Relaxed crystal structures

MgTi5Ga3 (P63/mcm), relaxed in r2SCAN:
{"group": "P6_3/mcm", "cell": {"a": 7.844, "c": 5.48}, "sites": [["Mg", "2b", 0, 0, 0], ["Ti", "4d", "1/3", "2/3", 0], ["Ti", "6g", 0.3283, 0, 0.25], ["Ga", "6g", 0.656, 0, 0.25]]}

CaNd5Mg3 (P63/mcm), relaxed in r2SCAN:
{"group": "P6_3/mcm", "cell": {"a": 9.692, "c": 7.142}, "sites": [["Ca", "2b", 0, 0, 0], ["Nd", "4d", "1/3", "2/3", 0], ["Nd", "6g", 0.3347, 0, 0.25], ["Mg", "6g", 0.667, 0, 0.25]]}

Tm5MgIn3 (P63/mcm), relaxed in r2SCAN:
{"group": "P6_3/mcm", "cell": {"a": 9.111, "c": 6.509}, "sites": [["Tm", "4d", "1/3", "2/3", 0], ["Tm", "6g", 0.3051, 0, 0.25], ["Mg", "2b", 0, 0, 0], ["In", "6g", 0.6429, 0, 0.25]]}

Sc5MgGa3 (P63/mcm), relaxed in r2SCAN:
{"group": "P6_3/mcm", "cell": {"a": 8.316, "c": 6.015}, "sites": [["Sc", "4d", "1/3", "2/3", 0], ["Sc", "6g", 0.3172, 0, 0.25], ["Mg", "2b", 0, 0, 0], ["Ga", "6g", 0.6513, 0, 0.25]]}

La5MgIn3 (P63/mcm), relaxed in r2SCAN:
{"group": "P6_3/mcm", "cell": {"a": 9.822, "c": 6.931}, "sites": [["La", "4d", "1/3", "2/3", 0], ["La", "6g", 0.3086, 0, 0.25], ["Mg", "2b", 0, 0, 0], ["In", "6g", 0.647, 0, 0.25]]}
